Relaxed structures from a DFT study of interstitial H in a stack of monoclinic HfO2(001) between Ti3AlC(001) electrodes

They can include metastable forms and reference structures, such as a clean host or a free molecule. Learned potentials proposed many of the starting structures, and made any amorphous part.

A periodic cell (Al24C16HHf60O120Ti56), relaxed in HSE06:
277
Lattice="11.465 0 0 0.1213 11.555 0 -0.1703 -0.0264 27.0617" pbc="T T T"
Al 5.263 0.046 0.034
Ti 5.605 3.116 0.021
Ti 11.246 8.725 0.002
Al 8.386 8.843 0.033
Al 11.003 0.018 0.058
Ti 2.583 6.068 0.067
Al 5.442 5.792 0.233
Al 2.526 8.805 0.208
Al 8.28 3.115 0.251
Ti 1.061 1.583 1.831
Ti 6.867 10.23 1.837
Ti 3.906 1.579 1.859
Ti 1.108 4.423 1.891
C 2.454 0.133 1.984
C 8.195 0.105 2.039
Ti 6.761 1.544 2.026
Ti 3.913 4.406 2.026
Ti 9.715 7.32 1.957
Ti 6.889 7.372 1.98
C 5.423 8.781 2.02
C 11.158 8.78 2.05
Ti 9.714 10.213 1.982
Ti 4.035 10.251 2.025
Ti 9.664 1.54 2.071
C 5.369 3.007 2.105
C 11.1 3 2.068
Ti 9.732 4.488 2.137
C 2.533 5.884 2.117
C 8.274 5.894 2.091
Ti 1.07 7.284 2.075
Ti 4.006 7.303 2.132
Ti 1.136 10.235 2.096
Ti 6.819 4.465 2.237
Ti 8.117 0.032 4.104
Al 5.337 0.119 4.116
Al 11.07 0.135 4.089
Ti 2.535 0.231 4.072
Al 2.507 2.993 4.132
Ti 11.063 8.711 4.115
Al 2.571 8.765 4.109
Al 8.285 8.777 4.119
Ti 5.535 8.87 4.101
Ti 5.273 2.912 4.18
Al 8.245 2.981 4.161
Ti 11.233 3.041 4.15
Ti 2.454 5.756 4.173
Al 5.397 5.899 4.176
Al 11.139 5.888 4.171
Ti 8.338 5.991 4.214
Ti 1.134 10.231 6.024
Ti 9.671 1.527 6.128
Ti 3.98 7.346 6.147
C 2.469 0.122 6.156
C 8.207 0.105 6.183
C 11.093 3.007 6.233
Ti 6.839 4.432 6.19
C 5.43 8.785 6.165
C 11.157 8.771 6.197
Ti 9.702 10.181 6.165
Ti 4.064 10.281 6.189
Ti 6.734 1.48 6.285
Ti 1.086 1.599 6.282
C 5.391 2.985 6.274
Ti 3.921 4.41 6.281
Ti 9.727 4.49 6.254
C 2.538 5.887 6.25
Ti 1.075 7.292 6.267
Ti 6.895 7.383 6.285
Ti 3.923 1.549 6.389
C 8.255 5.902 6.37
Ti 9.699 7.349 6.406
Ti 6.876 10.219 6.367
Ti 1.097 4.432 6.459
Al 11.046 0.021 8.049
Al 8.271 2.911 8.033
Al 2.56 8.889 7.992
Al 5.405 5.882 8.085
Al 11.094 5.878 8.239
Ti 5.371 8.62 8.237
Ti 2.269 -0.006 8.257
Al 5.299 0.065 8.338
Ti 8.295 0.164 8.285
Ti 11.103 2.723 8.343
Al 2.571 3.035 8.27
Ti 5.289 3.244 8.346
Ti 11.318 8.952 8.302
Ti 2.649 6.193 8.353
Al 8.404 8.937 8.388
Ti 8.303 5.49 8.525
O 3.57 3.233 9.898
O 10.279 5.839 9.922
O 2.45 0.741 9.99
O 8.062 0.91 10.132
O 5.7 8.254 10.106
O 11.303 8.539 10.194
O 0.226 2.386 10.294
O 5.239 11.476 10.279
O 2.532 6.687 10.379
O 7.561 4.796 10.502
Hf 1.808 8.513 10.847
Hf 10.931 4.125 10.938
Hf 6.422 6.43 10.868
Hf 4.036 1.56 11.006
Hf 7.759 2.827 11.107
Hf 8.835 10.916 11.138
Hf 0.835 0.652 11.234
Hf 3.208 4.955 11.227
Hf 10.13 7.364 11.319
Hf 5.408 9.763 11.365
O 5.814 2.498 11.483
O 8.118 7.231 11.64
O 10.388 0.15 11.722
O 1.22 4.689 11.685
O 3.474 9.365 11.68
O 9.613 3.108 12.136
O 5.098 5.37 12.057
O 7.303 10.065 12.221
O 2.717 0.791 12.415
O 0.521 7.623 12.377
O 1.229 10.189 12.409
O 3.541 3.189 12.539
O 8.102 0.912 12.637
O 10.397 5.597 12.555
O 5.847 7.867 12.648
O 9.683 8.906 12.703
O 0.474 1.696 13.019
O 7.39 3.843 13.047
O 2.873 6.093 13.081
O 5.067 10.872 13.121
Hf 5.414 3.58 13.445
Hf 9.959 1.267 13.514
Hf 0.862 5.843 13.537
Hf 7.721 8.22 13.487
Hf 3.054 10.473 13.51
Hf 11.433 9.207 13.848
Hf 9.079 4.578 13.892
Hf 6.853 11.536 13.923
Hf 2.227 2.251 13.978
Hf 4.505 6.908 13.961
O 5.799 1.764 14.25
O 1.312 4.039 14.337
O 8.22 6.411 14.261
O 3.554 8.667 14.319
O 10.57 11.032 14.312
O 9.992 2.907 14.838
O 5.44 5.189 14.818
O 7.732 9.849 14.835
O 0.914 7.5 14.876
O 3.097 0.543 14.956
O 1.627 10.104 15.095
O 8.474 0.812 15.184
O 3.898 3.134 15.168
O 10.85 5.462 15.164
O 6.27 7.753 15.197
O 10.12 8.756 15.434
O 8.068 4.277 15.707
O 1.125 1.921 15.753
O 3.516 6.585 15.803
O 5.875 11.233 15.781
Hf 4.77 1.446 16.136
Hf 0.227 3.778 16.14
Hf 7.166 6.084 16.133
Hf 9.458 10.652 16.076
Hf 2.434 8.38 16.18
Hf 8.53 2.451 16.527
Hf 10.939 7.19 16.548
Hf 1.624 0.126 16.57
Hf 3.963 4.758 16.555
Hf 6.27 9.382 16.551
H 0.492 8.843 16.726
O 6.526 2.171 16.897
O 1.979 4.42 16.938
O 4.28 9.11 16.914
O 11.195 11.314 16.924
O 8.88 6.746 16.959
O 3.53 0.421 17.544
O 10.41 2.706 17.468
O 5.883 5.041 17.5
O 8.208 9.645 17.5
O 1.438 7.157 17.617
O 8.815 0.562 17.767
O 4.268 2.853 17.781
O 11.177 5.16 17.808
O 6.601 7.495 17.81
O 2.11 9.836 17.873
O 8.165 3.5 18.348
O 1.253 1.116 18.391
O 10.499 8.056 18.402
O 5.954 10.364 18.401
O 3.645 5.64 18.47
Hf 10.709 0.827 18.72
Hf 6.161 3.161 18.728
Hf 1.612 5.433 18.783
Hf 8.494 7.769 18.768
Hf 3.968 10.068 18.79
Hf 0.779 8.748 19.132
Hf 3.008 1.812 19.179
Hf 9.889 4.179 19.157
Hf 5.351 6.464 19.197
Hf 7.695 11.088 19.161
O 6.647 1.35 19.546
O 2.013 3.553 19.542
O 4.362 8.23 19.564
O 11.346 10.569 19.583
O 9.044 6.016 19.686
O 10.76 2.487 20.052
O 3.896 0.144 20.159
O 6.277 4.775 20.177
O 1.669 7.083 20.17
O 8.572 9.408 20.15
O 9.263 0.396 20.361
O 4.701 2.733 20.362
O 7.027 7.346 20.424
O 0.145 5.014 20.465
O 2.474 9.635 20.55
O 8.793 3.84 20.963
O 11.154 8.412 20.99
O 6.633 10.797 20.991
O 1.949 1.466 21.077
O 4.367 6.169 21.073
Hf 5.54 1.008 21.336
Hf 1.015 3.292 21.346
Hf 7.928 5.646 21.442
Hf 3.388 7.93 21.432
Hf 10.301 10.263 21.369
Hf 9.232 2.031 21.713
Hf 4.86 4.323 21.808
Hf 0.235 6.642 21.812
Hf 7.093 8.999 21.823
Hf 2.476 11.222 21.91
O 2.813 3.936 22.145
O 5.082 8.733 22.234
O 7.283 1.622 22.255
O 0.512 10.903 22.363
O 9.734 5.963 22.543
O 11.109 2.316 22.553
O 2.096 6.847 22.695
O 4.24 0.03 22.791
O 9.056 9.227 22.762
O 9.565 0.216 22.937
O 5.042 2.447 22.918
O 6.684 4.644 22.852
O 7.428 7.2 22.972
O 0.558 4.725 23.151
O 2.836 9.323 23.318
O 8.855 3.122 23.592
O 11.318 7.779 23.593
O 4.444 5.331 23.68
O 6.773 10.094 23.665
O 1.943 0.717 23.854
Hf -0.065 0.808 23.947
Hf 2.498 4.888 23.938
Hf 9.305 7.417 24.038
Hf 6.971 2.533 24.108
Hf 4.79 9.781 24.103
Hf 3.771 1.58 24.337
Hf 10.357 4.184 24.28
Hf 6.146 6.203 24.441
Hf 8.639 10.679 24.378
Hf 1.59 8.124 24.503
O 5.361 8.019 24.932
O 7.632 0.805 25.008
O 2.663 3.21 25.035
O 11.159 2.544 25.096
O 8.162 6.047 25.058
O 2.284 6.408 25.211
O 5.355 2.357 25.338
O 10.585 11.218 25.309
O 8.951 8.868 25.395
O 4.298 11.439 25.42
Ti 7.917 0.416 27.042
Al 2.4 3.034 26.964
Ti 10.858 3.017 26.99
Ti 7.983 5.7 27.004
Al 10.891 5.823 26.963
Ti 5.164 8.467 26.975
Ti 2.531 11.418 26.966
